Relaxed crystal structures

Ni32SiN16 (I4/mmm), no spin, relaxed in r2SCAN:
{"group": "I4/mmm", "cell": {"a": 7.907, "c": 14.659}, "sites": [["Si", "2a", 0, 0, 0], ["Ni", "8i", 0.2781, 0, 0], ["Ni", "8j", 0.2534, 0.5, 0], ["Ni", "16n", 0, 0.2566, 0.2521], ["Ni", "4e", 0, 0, 0.1517], ["Ni", "4e", 0, 0, 0.3711], ["Ni", "8g", 0, 0.5, 0.1306], ["Ni", "16m", 0.2493, 0.2493, 0.1218], ["N", "16n", 0, 0.2541, 0.1272], ["N", "16n", 0, 0.2491, 0.3756]]}

BeNi32N16 (I4/mmm), no spin, relaxed in r2SCAN:
{"group": "I4/mmm", "cell": {"a": 7.881, "c": 14.609}, "sites": [["Be", "2a", 0, 0, 0], ["Ni", "8i", 0.2624, 0, 0], ["Ni", "8j", 0.2508, 0.5, 0], ["Ni", "16n", 0, 0.2538, 0.2515], ["Ni", "4e", 0, 0, 0.1416], ["Ni", "4e", 0, 0, 0.3737], ["Ni", "8g", 0, 0.5, 0.1283], ["Ni", "16m", 0.2493, 0.2493, 0.1228], ["N", "16n", 0, 0.253, 0.1267], ["N", "16n", 0, 0.2496, 0.3756]]}
